Relaxed crystal structures

Ti2In2N (R-3m), relaxed in r2SCAN:
{"group": "R-3m", "cell": {"a": 3.155, "c": 28.325}, "sites": [["Ti", "6c", 0, 0, 0.3703], ["In", "6c", 0, 0, 0.2126], ["N", "3a", 0, 0, 0]]}

Er3InN (Pm-3m), relaxed in PBEsol:
{"group": "Pm-3m", "cell": {"a": 4.693}, "sites": [["Er", "3c", 0, 0.5, 0.5], ["In", "1a", 0, 0, 0], ["N", "1b", 0.5, 0.5, 0.5]]}

Sr7In3N2 (Cmmm), relaxed in PBEsol:
{"group": "Cmmm", "cell": {"a": 5.163, "b": 26.056, "c": 5.176}, "sites": [["Sr", "2a", 0, 0, 0], ["Sr", "4i", 0, 0.1977, 0], ["Sr", "4i", 0, 0.3993, 0], ["Sr", "4j", 0, 0.1001, 0.5], ["In", "2c", 0.5, 0, 0.5], ["In", "4j", 0, 0.2883, 0.5], ["N", "4i", 0, 0.1041, 0]]}
